Computed properties of Cs3KIn6 (I-4m2)

This crystal was derived from Cs2In3 (I4/mmm; itself a constructed crystal) by replacing 25% of the Cs by K in an ordered pattern.

Structure relaxed by PBEsol in the program VASP. Also run on that structure: the hybrid HSE06 (our DFT code) and the hybrid r2SCANh+SOC (our DFT code). Relaxed separately: LDA+SOC (our DFT code).

Computing times, on virtual CPUs of a shared AMD EPYC server
Method | k-points | One run
PBEsol (VASP) | 4×4×4 | not given
LDA+SOC (our DFT code) | 4×4×4 | 62 s on 2 CPUs
HLE17 (VASP) | 4×4×4 | not given
r2SCAN (GPAW) | 4×4×4 | not given
HSE06 (our DFT code) | 2×2×2 | 40 s on 1 CPU
r2SCANh+SOC (our DFT code) | 2×2×2 | 78 s on 4 CPUs
One run is the wall time to compute the 10-atom cell from scratch, at fixed geometry with those k-points, plus any analysis of its bands, orbitals and charges, which differs between methods.

A machine-learned potential finds that this structure, once disturbed, distorts and gains at least 10 meV per atom. r2SCANh is a global hybrid on r2SCAN.

{"space_group": "I-4m2 (No. 119)", "abc_angstrom": [6.862, 6.862, 16.204], "angles": [90, 90, 90], "sites": [["In", "4e", 0, 0, 0.1453], ["In", "8i", 0.2957, 0, 0.0094], ["K", "2d", 0.5, 0, 0.25], ["Cs", "2c", 0, 0.5, 0.25], ["Cs", "4e", 0, 0, 0.388]]}

Method | Band gap (eV) | Formation energy (eV/atom) | Volume per atom (Å³)
PBEsol | 0.02 | −0.170 | 38.15
HSE06 | 0.36 | n/a | n/a
r2SCANh+SOC | 0.47 | n/a | n/a
LDA+SOC | 0.00 | −0.225 | 35.85

The machine-learned potential PET-OMat-S disagrees on the volume per atom, giving 42.76 Å³.

At 0 K, PBEsol in our DFT code finds no imaginary vibration at the zone centre, though the machine-learned potential PET-OMat-S finds it unstable, with imaginary vibration at the zone centre (down to 32i cm⁻¹).